Relaxed structures from a DFT study of SiH2I2 adsorbed on bare Ir(111)

They can include metastable forms and reference structures, such as a clean host or a free molecule. Learned potentials proposed many of the starting structures, and made any amorphous part.

A slab (H2I2Ir64Si), relaxed in r2SCAN+rVV10 with the first 32 atoms held:
69
Lattice="10.8437 0 0 -5.4218 9.3909 0 0 0 28" pbc="T T F"
Ir 0 1.565 5
Ir 2.711 1.565 5
Ir 5.422 1.565 5
Ir 8.133 1.565 5
Ir -1.355 3.913 5
Ir 1.355 3.913 5
Ir 4.066 3.913 5
Ir 6.777 3.913 5
Ir -2.711 6.261 5
Ir 0 6.261 5
Ir 2.711 6.261 5
Ir 5.422 6.261 5
Ir -4.066 8.608 5
Ir -1.355 8.608 5
Ir 1.355 8.608 5
Ir 4.066 8.608 5
Ir 1.355 0.783 7.213
Ir 4.066 0.783 7.213
Ir 6.777 0.783 7.213
Ir 9.488 0.783 7.213
Ir 0 3.13 7.213
Ir 2.711 3.13 7.213
Ir 5.422 3.13 7.213
Ir 8.133 3.13 7.213
Ir -1.355 5.478 7.213
Ir 1.355 5.478 7.213
Ir 4.066 5.478 7.213
Ir 6.777 5.478 7.213
Ir -2.711 7.826 7.213
Ir 0 7.826 7.213
Ir 2.711 7.826 7.213
Ir 5.422 7.826 7.213
Ir 2.722 0.003 9.404
Ir 5.434 0.003 9.409
Ir 1.369 2.333 9.398
Ir 4.076 2.342 9.395
Ir 6.776 2.329 9.399
Ir 9.489 2.333 9.388
Ir 0.014 4.695 9.386
Ir 2.727 4.697 9.401
Ir 5.418 4.69 9.398
Ir 8.135 4.689 9.38
Ir -4.066 7.042 9.381
Ir -1.343 7.048 9.381
Ir 1.367 7.049 9.393
Ir 4.067 7.053 9.406
Ir 2.715 9.379 9.418
Ir 5.415 9.382 9.406
Ir 6.816 3.928 11.549
Ir 2.68 1.549 11.604
Ir -0.006 1.576 11.554
Ir 5.45 1.564 11.599
Ir 8.149 1.591 11.561
Ir -1.353 3.914 11.557
Ir 1.323 3.924 11.553
Ir 4.068 3.944 11.6
Ir -0.011 6.243 11.557
Ir 2.708 6.24 11.552
Ir -2.711 6.255 11.558
Ir 5.447 6.251 11.553
Ir -4.047 8.591 11.552
Ir -1.364 8.566 11.556
Ir 4.092 8.601 11.639
Ir 1.349 8.585 11.669
I 4.059 2.355 13.79
Si 1.418 8.395 13.945
I 4.01 8.554 14.337
H 1.135 7.111 14.642
H 6.368 0.096 14.84

A slab (H2I2Ir64Si), relaxed in r2SCAN+rVV10 with the first 32 atoms held:
69
Lattice="10.8437 0 0 -5.4218 9.3909 0 0 0 28" pbc="T T F"
Ir 0 1.565 5
Ir 2.711 1.565 5
Ir 5.422 1.565 5
Ir 8.133 1.565 5
Ir -1.355 3.913 5
Ir 1.355 3.913 5
Ir 4.066 3.913 5
Ir 6.777 3.913 5
Ir -2.711 6.261 5
Ir 0 6.261 5
Ir 2.711 6.261 5
Ir 5.422 6.261 5
Ir -4.066 8.608 5
Ir -1.355 8.608 5
Ir 1.355 8.608 5
Ir 4.066 8.608 5
Ir 1.355 0.783 7.213
Ir 4.066 0.783 7.213
Ir 6.777 0.783 7.213
Ir 9.488 0.783 7.213
Ir 0 3.13 7.213
Ir 2.711 3.13 7.213
Ir 5.422 3.13 7.213
Ir 8.133 3.13 7.213
Ir -1.355 5.478 7.213
Ir 1.355 5.478 7.213
Ir 4.066 5.478 7.213
Ir 6.777 5.478 7.213
Ir -2.711 7.826 7.213
Ir 0 7.826 7.213
Ir 2.711 7.826 7.213
Ir 5.422 7.826 7.213
Ir 0.006 0.007 9.38
Ir 2.73 0.004 9.424
Ir 4.069 2.344 9.386
Ir 6.785 2.343 9.385
Ir -1.344 2.353 9.386
Ir 1.359 2.352 9.392
Ir -2.694 4.692 9.39
Ir 2.708 4.69 9.391
Ir 5.419 4.678 9.407
Ir -4.053 7.033 9.375
Ir -1.346 7.03 9.396
Ir 1.357 7.032 9.388
Ir 4.061 7.033 9.382
Ir 0.005 9.383 9.39
Ir 2.701 9.385 9.403
Ir 0.023 4.698 9.471
Ir 5.447 1.571 11.545
Ir -0.012 1.51 11.554
Ir 2.709 1.516 11.58
Ir 8.141 1.522 11.572
Ir 4.115 3.932 11.584
Ir 6.74 3.931 11.577
Ir -2.772 6.282 11.553
Ir 2.753 6.284 11.55
Ir 5.42 6.274 11.554
Ir -4.09 8.598 11.554
Ir -1.404 8.625 11.586
Ir 1.406 8.632 11.584
Ir 4.083 8.6 11.556
Ir -1.431 3.869 11.667
Ir 1.378 3.892 11.722
Ir -0.006 6.29 11.698
H 8.17 3.155 12.685
Si -0.119 4.646 13.332
I 2.952 2.998 13.851
I 0.013 8.145 13.853
H -0.073 4.676 14.818

A slab (H2I2Ir64Si), relaxed in r2SCAN+rVV10 with the first 32 atoms held:
69
Lattice="10.8437 0 0 -5.4218 9.3909 0 0 0 28" pbc="T T F"
Ir 0 1.565 5
Ir 2.711 1.565 5
Ir 5.422 1.565 5
Ir 8.133 1.565 5
Ir -1.355 3.913 5
Ir 1.355 3.913 5
Ir 4.066 3.913 5
Ir 6.777 3.913 5
Ir -2.711 6.261 5
Ir 0 6.261 5
Ir 2.711 6.261 5
Ir 5.422 6.261 5
Ir -4.066 8.608 5
Ir -1.355 8.608 5
Ir 1.355 8.608 5
Ir 4.066 8.608 5
Ir 1.355 0.783 7.213
Ir 4.066 0.783 7.213
Ir 6.777 0.783 7.213
Ir 9.488 0.783 7.213
Ir 0 3.13 7.213
Ir 2.711 3.13 7.213
Ir 5.422 3.13 7.213
Ir 8.133 3.13 7.213
Ir -1.355 5.478 7.213
Ir 1.355 5.478 7.213
Ir 4.066 5.478 7.213
Ir 6.777 5.478 7.213
Ir -2.711 7.826 7.213
Ir 0 7.826 7.213
Ir 2.711 7.826 7.213
Ir 5.422 7.826 7.213
Ir 2.72 0.002 9.418
Ir -1.353 2.347 9.382
Ir 4.07 2.344 9.398
Ir 6.778 2.341 9.377
Ir 1.364 2.354 9.394
Ir -2.7 4.712 9.402
Ir 0.028 4.698 9.423
Ir 2.709 4.7 9.397
Ir 5.412 4.686 9.402
Ir -4.058 7.037 9.391
Ir -1.331 7.03 9.418
Ir 1.363 7.04 9.407
Ir 4.064 7.039 9.38
Ir -0.014 9.364 9.41
Ir 2.714 9.375 9.383
Ir 5.432 9.371 9.406
Ir 2.708 1.547 11.572
Ir -0.046 1.558 11.554
Ir 5.464 1.567 11.555
Ir 8.13 1.571 11.555
Ir -1.376 3.88 11.558
Ir 1.318 3.891 11.583
Ir 4.124 3.923 11.599
Ir 6.788 3.898 11.554
Ir -2.736 6.208 11.593
Ir 2.779 6.247 11.624
Ir 5.406 6.245 11.552
Ir -4.125 8.63 11.588
Ir -1.343 8.641 11.594
Ir 4.073 8.618 11.556
Ir 1.367 8.688 11.631
Ir -0.034 6.21 11.726
H -0.3 5.956 13.285
Si 1.474 7.121 13.3
I 2.735 3.078 13.794
I -2.805 7.844 13.795
H 1.432 7.095 14.785

A slab (H2I2Ir64Si), relaxed in r2SCAN+rVV10 with the first 32 atoms held:
69
Lattice="10.8437 0 0 -5.4218 9.3909 0 0 0 28" pbc="T T F"
Ir 0 1.565 5
Ir 2.711 1.565 5
Ir 5.422 1.565 5
Ir 8.133 1.565 5
Ir -1.355 3.913 5
Ir 1.355 3.913 5
Ir 4.066 3.913 5
Ir 6.777 3.913 5
Ir -2.711 6.261 5
Ir 0 6.261 5
Ir 2.711 6.261 5
Ir 5.422 6.261 5
Ir -4.066 8.608 5
Ir -1.355 8.608 5
Ir 1.355 8.608 5
Ir 4.066 8.608 5
Ir 1.355 0.783 7.213
Ir 4.066 0.783 7.213
Ir 6.777 0.783 7.213
Ir 9.488 0.783 7.213
Ir 0 3.13 7.213
Ir 2.711 3.13 7.213
Ir 5.422 3.13 7.213
Ir 8.133 3.13 7.213
Ir -1.355 5.478 7.213
Ir 1.355 5.478 7.213
Ir 4.066 5.478 7.213
Ir 6.777 5.478 7.213
Ir -2.711 7.826 7.213
Ir 0 7.826 7.213
Ir 2.711 7.826 7.213
Ir 5.422 7.826 7.213
Ir 0.007 0.01 9.383
Ir 2.718 0.005 9.388
Ir 8.139 0.006 9.385
Ir 4.069 2.348 9.384
Ir 6.789 2.347 9.386
Ir -1.343 2.356 9.395
Ir 1.358 2.356 9.396
Ir -2.701 4.69 9.394
Ir 0.004 4.685 9.436
Ir 2.709 4.688 9.395
Ir 5.426 4.688 9.392
Ir -4.053 7.032 9.382
Ir -1.341 7.021 9.405
Ir 1.353 7.023 9.404
Ir 4.066 7.03 9.382
Ir 0.007 9.386 9.381
Ir -2.743 6.293 11.55
Ir 2.739 6.291 11.549
Ir 0.004 1.524 11.577
Ir 2.731 1.518 11.555
Ir 5.428 1.548 11.56
Ir 8.126 1.516 11.554
Ir 4.109 3.908 11.595
Ir 6.737 3.909 11.591
Ir 0.001 6.307 11.64
Ir 5.422 6.277 11.556
Ir -4.07 8.607 11.557
Ir -1.358 8.621 11.553
Ir 1.367 8.619 11.55
Ir 4.073 8.605 11.558
Ir -1.407 3.886 11.707
Ir 1.41 3.881 11.708
H 2.73 3.923 12.811
H 8.134 3.898 12.814
Si 0.001 3.861 13.506
I -0.003 6.318 14.379
I -0.004 2.375 15.442

A slab (H2I2Ir64Si), relaxed in r2SCAN+rVV10 with the first 32 atoms held:
69
Lattice="10.8437 0 0 -5.4218 9.3909 0 0 0 28" pbc="T T F"
Ir 0 1.565 5
Ir 2.711 1.565 5
Ir 5.422 1.565 5
Ir 8.133 1.565 5
Ir -1.355 3.913 5
Ir 1.355 3.913 5
Ir 4.066 3.913 5
Ir 6.777 3.913 5
Ir -2.711 6.261 5
Ir 0 6.261 5
Ir 2.711 6.261 5
Ir 5.422 6.261 5
Ir -4.066 8.608 5
Ir -1.355 8.608 5
Ir 1.355 8.608 5
Ir 4.066 8.608 5
Ir 1.355 0.783 7.213
Ir 4.066 0.783 7.213
Ir 6.777 0.783 7.213
Ir 9.488 0.783 7.213
Ir 0 3.13 7.213
Ir 2.711 3.13 7.213
Ir 5.422 3.13 7.213
Ir 8.133 3.13 7.213
Ir -1.355 5.478 7.213
Ir 1.355 5.478 7.213
Ir 4.066 5.478 7.213
Ir 6.777 5.478 7.213
Ir -2.711 7.826 7.213
Ir 0 7.826 7.213
Ir 2.711 7.826 7.213
Ir 5.422 7.826 7.213
Ir -1.349 2.346 9.399
Ir 1.357 2.349 9.389
Ir 4.072 2.344 9.388
Ir 6.786 2.346 9.388
Ir -2.695 4.688 9.41
Ir -0.005 4.698 9.45
Ir 2.71 4.694 9.388
Ir 5.429 4.69 9.387
Ir -4.054 7.036 9.389
Ir -1.341 7.033 9.41
Ir 1.36 7.039 9.399
Ir 4.072 7.038 9.383
Ir -5.414 9.388 9.383
Ir -2.703 9.387 9.387
Ir 0.006 9.384 9.388
Ir 2.718 9.387 9.38
Ir 0.024 1.536 11.552
Ir 8.119 1.54 11.554
Ir 2.717 1.563 11.562
Ir 5.424 1.564 11.565
Ir -1.361 3.894 11.632
Ir 1.39 3.893 11.573
Ir 4.072 3.909 11.562
Ir 6.752 3.909 11.559
Ir -2.733 6.273 11.559
Ir 0.014 6.276 11.632
Ir 2.749 6.254 11.552
Ir 5.427 6.262 11.56
Ir -4.065 8.603 11.56
Ir -1.364 8.633 11.559
Ir 1.37 8.633 11.553
Ir 4.072 8.605 11.56
H 1.522 3.817 14.237
I -1.698 3.401 14.291
I 0.27 6.814 14.291
Si 0.427 4.449 15.02
H 0.549 4.379 16.496

A slab (H2I2Ir64Si), relaxed in r2SCAN+rVV10 with the first 32 atoms held:
69
Lattice="10.8437 0 0 -5.4218 9.3909 0 0 0 28" pbc="T T F"
Ir 0 1.565 5
Ir 2.711 1.565 5
Ir 5.422 1.565 5
Ir 8.133 1.565 5
Ir -1.355 3.913 5
Ir 1.355 3.913 5
Ir 4.066 3.913 5
Ir 6.777 3.913 5
Ir -2.711 6.261 5
Ir 0 6.261 5
Ir 2.711 6.261 5
Ir 5.422 6.261 5
Ir -4.066 8.608 5
Ir -1.355 8.608 5
Ir 1.355 8.608 5
Ir 4.066 8.608 5
Ir 1.355 0.783 7.213
Ir 4.066 0.783 7.213
Ir 6.777 0.783 7.213
Ir 9.488 0.783 7.213
Ir 0 3.13 7.213
Ir 2.711 3.13 7.213
Ir 5.422 3.13 7.213
Ir 8.133 3.13 7.213
Ir -1.355 5.478 7.213
Ir 1.355 5.478 7.213
Ir 4.066 5.478 7.213
Ir 6.777 5.478 7.213
Ir -2.711 7.826 7.213
Ir 0 7.826 7.213
Ir 2.711 7.826 7.213
Ir 5.422 7.826 7.213
Ir -1.346 2.348 9.384
Ir 1.361 2.346 9.398
Ir 4.069 2.348 9.385
Ir 6.784 2.344 9.387
Ir -2.698 4.692 9.387
Ir 0.018 4.698 9.449
Ir 2.707 4.69 9.412
Ir 5.424 4.69 9.386
Ir -4.059 7.038 9.384
Ir -1.347 7.037 9.399
Ir 1.355 7.033 9.411
Ir 4.069 7.037 9.387
Ir -5.415 9.388 9.383
Ir -2.704 9.388 9.384
Ir 0.008 9.384 9.386
Ir 2.715 9.385 9.385
Ir -0.017 1.543 11.554
Ir 2.732 1.536 11.554
Ir 5.43 1.565 11.561
Ir 8.135 1.563 11.563
Ir -1.382 3.893 11.56
Ir 1.371 3.889 11.635
Ir 4.104 3.909 11.556
Ir 6.782 3.907 11.562
Ir -2.737 6.252 11.556
Ir -0.007 6.278 11.637
Ir 2.743 6.273 11.571
Ir 5.429 6.26 11.56
Ir -4.068 8.603 11.561
Ir -1.365 8.633 11.553
Ir 1.374 8.632 11.553
Ir 4.073 8.608 11.562
H 2.88 6.345 14.08
I 1.644 3.361 14.297
I -0.323 6.766 14.296
Si 1.832 5.74 14.954
H 2.024 5.853 16.421

A slab (H2I2Ir64Si), relaxed in rev-vdW-DF2 with the first 32 atoms held:
69
Lattice="10.9141 0 0 -5.4571 9.4519 0 0 0 28.182" pbc="T T F"
Ir 0 1.575 5.033
Ir 2.729 1.575 5.033
Ir 5.457 1.575 5.033
Ir 8.186 1.575 5.033
Ir -1.364 3.938 5.033
Ir 1.364 3.938 5.033
Ir 4.092 3.938 5.033
Ir 6.821 3.938 5.033
Ir -2.729 6.302 5.033
Ir 0 6.302 5.033
Ir 2.729 6.302 5.033
Ir 5.457 6.302 5.033
Ir -4.092 8.664 5.033
Ir -1.364 8.664 5.033
Ir 1.364 8.664 5.033
Ir 4.092 8.664 5.033
Ir 1.364 0.788 7.26
Ir 4.092 0.788 7.26
Ir 6.821 0.788 7.26
Ir 9.55 0.788 7.26
Ir 0 3.15 7.26
Ir 2.729 3.15 7.26
Ir 5.457 3.15 7.26
Ir 8.186 3.15 7.26
Ir -1.364 5.514 7.26
Ir 1.364 5.514 7.26
Ir 4.092 5.514 7.26
Ir 6.821 5.514 7.26
Ir -2.729 7.877 7.26
Ir 0 7.877 7.26
Ir 2.729 7.877 7.26
Ir 5.457 7.877 7.26
Ir 0.009 0.007 9.444
Ir 2.733 0.006 9.444
Ir 6.828 2.361 9.444
Ir 5.454 4.719 9.444
Ir -4.083 7.083 9.442
Ir 4.091 7.078 9.444
Ir 0.005 9.448 9.444
Ir 2.733 9.45 9.443
Ir -1.352 2.364 9.456
Ir 1.369 2.378 9.465
Ir 4.091 2.364 9.451
Ir -2.711 4.72 9.463
Ir 0.003 4.724 9.514
Ir 2.718 4.715 9.465
Ir -1.35 7.077 9.463
Ir 1.369 7.078 9.456
Ir 0 1.533 11.627
Ir 5.474 1.565 11.637
Ir 8.172 1.552 11.626
Ir 6.794 3.94 11.624
Ir -2.759 6.319 11.63
Ir 2.765 6.323 11.627
Ir 5.459 6.308 11.633
Ir -4.098 8.659 11.633
Ir -1.379 8.688 11.624
Ir 1.377 8.688 11.626
Ir 4.1 8.66 11.633
Ir 2.743 1.532 11.656
Ir -1.415 3.92 11.695
Ir 4.138 3.947 11.656
Ir -0.01 6.354 11.695
Ir 1.344 3.95 11.841
H 2.758 3.134 12.682
Si 0.775 4.279 14.004
I -1.621 3.419 14.422
I 0.319 6.783 14.422
H 1.521 3.848 15.23

A slab (H2I2Ir64Si), relaxed in vdW-DF2 with the first 32 atoms held:
69
Lattice="11.2731 0 0 -5.6365 9.7628 0 0 0 29.1088" pbc="T T F"
Ir 0 1.627 5.198
Ir 2.818 1.627 5.198
Ir 5.637 1.627 5.198
Ir 8.455 1.627 5.198
Ir -1.409 4.068 5.198
Ir 1.409 4.068 5.198
Ir 4.227 4.068 5.198
Ir 7.045 4.068 5.198
Ir -2.818 6.509 5.198
Ir 0 6.509 5.198
Ir 2.818 6.509 5.198
Ir 5.637 6.509 5.198
Ir -4.227 8.949 5.198
Ir -1.409 8.949 5.198
Ir 1.409 8.949 5.198
Ir 4.227 8.949 5.198
Ir 1.409 0.814 7.499
Ir 4.227 0.814 7.499
Ir 7.045 0.814 7.499
Ir 9.864 0.814 7.499
Ir 0 3.254 7.499
Ir 2.818 3.254 7.499
Ir 5.637 3.254 7.499
Ir 8.455 3.254 7.499
Ir -1.409 5.695 7.499
Ir 1.409 5.695 7.499
Ir 4.227 5.695 7.499
Ir 7.045 5.695 7.499
Ir -2.818 8.136 7.499
Ir 0 8.136 7.499
Ir 2.818 8.136 7.499
Ir 5.637 8.136 7.499
Ir 2.819 0 9.758
Ir -1.408 2.44 9.76
Ir 1.41 2.44 9.757
Ir 4.229 2.44 9.759
Ir 7.048 2.441 9.758
Ir -2.814 4.879 9.763
Ir -0.002 4.883 9.779
Ir 2.819 4.881 9.757
Ir 5.637 4.88 9.757
Ir -4.225 7.321 9.758
Ir -1.405 7.32 9.763
Ir 1.411 7.321 9.76
Ir 4.23 7.321 9.756
Ir -5.634 9.762 9.756
Ir 0.001 9.761 9.758
Ir 2.821 9.761 9.754
Ir 0.008 1.617 12.016
Ir 2.821 1.626 12.022
Ir 5.638 1.626 12.024
Ir 8.45 1.619 12.016
Ir -1.413 4.062 12.041
Ir 1.422 4.06 12.022
Ir 4.229 4.066 12.022
Ir 7.04 4.065 12.019
Ir -2.824 6.512 12.019
Ir 0.003 6.515 12.041
Ir 2.831 6.506 12.016
Ir 5.639 6.508 12.021
Ir -4.226 8.947 12.021
Ir 4.229 8.948 12.021
Ir -1.409 8.956 12.019
Ir 1.414 8.958 12.015
H 1.475 4.03 15.098
I -1.721 3.499 15.575
I 0.339 7.064 15.575
Si 0.48 4.605 16.026
H 0.823 4.407 17.447

A slab (H2I2Ir64Si), relaxed in rev-vdW-DF2 with the first 32 atoms held:
69
Lattice="10.9141 0 0 -5.4571 9.4519 0 0 0 28.182" pbc="T T F"
Ir 0 1.575 5.033
Ir 2.729 1.575 5.033
Ir 5.457 1.575 5.033
Ir 8.186 1.575 5.033
Ir -1.364 3.938 5.033
Ir 1.364 3.938 5.033
Ir 4.092 3.938 5.033
Ir 6.821 3.938 5.033
Ir -2.729 6.302 5.033
Ir 0 6.302 5.033
Ir 2.729 6.302 5.033
Ir 5.457 6.302 5.033
Ir -4.092 8.664 5.033
Ir -1.364 8.664 5.033
Ir 1.364 8.664 5.033
Ir 4.092 8.664 5.033
Ir 1.364 0.788 7.26
Ir 4.092 0.788 7.26
Ir 6.821 0.788 7.26
Ir 9.55 0.788 7.26
Ir 0 3.15 7.26
Ir 2.729 3.15 7.26
Ir 5.457 3.15 7.26
Ir 8.186 3.15 7.26
Ir -1.364 5.514 7.26
Ir 1.364 5.514 7.26
Ir 4.092 5.514 7.26
Ir 6.821 5.514 7.26
Ir -2.729 7.877 7.26
Ir 0 7.877 7.26
Ir 2.729 7.877 7.26
Ir 5.457 7.877 7.26
Ir -1.364 2.363 9.442
Ir 6.821 2.357 9.437
Ir 4.089 7.086 9.442
Ir 2.73 9.436 9.444
Ir 2.736 0.003 9.478
Ir 1.371 2.369 9.455
Ir 4.094 2.36 9.459
Ir -2.72 4.742 9.461
Ir 0.026 4.73 9.485
Ir 2.725 4.73 9.459
Ir 5.446 4.716 9.462
Ir -4.086 7.084 9.453
Ir -1.342 7.077 9.48
Ir 1.37 7.087 9.467
Ir -5.447 9.433 9.465
Ir -0.016 9.426 9.471
Ir -0.047 1.568 11.63
Ir 2.723 1.556 11.646
Ir 5.496 1.578 11.631
Ir 8.182 1.581 11.631
Ir -1.387 3.903 11.634
Ir 6.83 3.922 11.63
Ir 5.44 6.287 11.628
Ir 4.097 8.674 11.634
Ir 1.324 3.917 11.658
Ir 4.149 3.949 11.672
Ir -2.759 6.247 11.665
Ir 2.798 6.285 11.696
Ir -4.154 8.686 11.661
Ir -1.351 8.698 11.669
Ir 1.373 8.749 11.702
Ir -0.042 6.25 11.797
H -0.354 5.974 13.355
Si 1.48 7.167 13.379
I 2.754 3.099 13.888
I -2.826 7.893 13.888
H 1.427 7.138 14.873

A slab (H2I2Ir64Si), relaxed in vdW-DF2 with the first 32 atoms held:
69
Lattice="11.2731 0 0 -5.6365 9.7628 0 0 0 29.1088" pbc="T T F"
Ir 0 1.627 5.198
Ir 2.818 1.627 5.198
Ir 5.637 1.627 5.198
Ir 8.455 1.627 5.198
Ir -1.409 4.068 5.198
Ir 1.409 4.068 5.198
Ir 4.227 4.068 5.198
Ir 7.045 4.068 5.198
Ir -2.818 6.509 5.198
Ir 0 6.509 5.198
Ir 2.818 6.509 5.198
Ir 5.637 6.509 5.198
Ir -4.227 8.949 5.198
Ir -1.409 8.949 5.198
Ir 1.409 8.949 5.198
Ir 4.227 8.949 5.198
Ir 1.409 0.814 7.499
Ir 4.227 0.814 7.499
Ir 7.045 0.814 7.499
Ir 9.864 0.814 7.499
Ir 0 3.254 7.499
Ir 2.818 3.254 7.499
Ir 5.637 3.254 7.499
Ir 8.455 3.254 7.499
Ir -1.409 5.695 7.499
Ir 1.409 5.695 7.499
Ir 4.227 5.695 7.499
Ir 7.045 5.695 7.499
Ir -2.818 8.136 7.499
Ir 0 8.136 7.499
Ir 2.818 8.136 7.499
Ir 5.637 8.136 7.499
Ir -1.41 2.443 9.744
Ir 7.046 2.434 9.737
Ir 4.218 7.319 9.744
Ir 2.818 9.742 9.748
Ir 2.825 0.01 9.793
Ir 4.229 2.437 9.764
Ir 1.415 2.452 9.76
Ir -2.808 4.911 9.771
Ir 0.035 4.892 9.801
Ir 2.812 4.889 9.763
Ir 5.616 4.866 9.772
Ir -4.219 7.319 9.76
Ir -1.381 7.309 9.79
Ir 1.413 7.319 9.776
Ir -5.622 9.739 9.775
Ir -0.022 9.726 9.781
Ir -0.053 1.621 12.003
Ir 2.813 1.611 12.022
Ir 5.686 1.631 12.005
Ir 8.45 1.634 12.01
Ir -1.432 4.026 12.012
Ir 1.361 4.044 12.029
Ir 7.057 4.048 12.007
Ir -2.853 6.447 12.042
Ir 5.614 6.494 12.002
Ir -4.296 8.975 12.045
Ir -1.393 8.992 12.043
Ir 4.236 8.961 12.008
Ir 4.292 4.082 12.054
Ir 2.901 6.487 12.095
Ir 1.421 9.054 12.111
Ir -0.055 6.444 12.252
H -0.425 6.179 13.798
Si 1.543 7.406 13.774
I 2.874 3.149 14.427
I -2.986 8.173 14.427
H 1.526 7.395 15.259
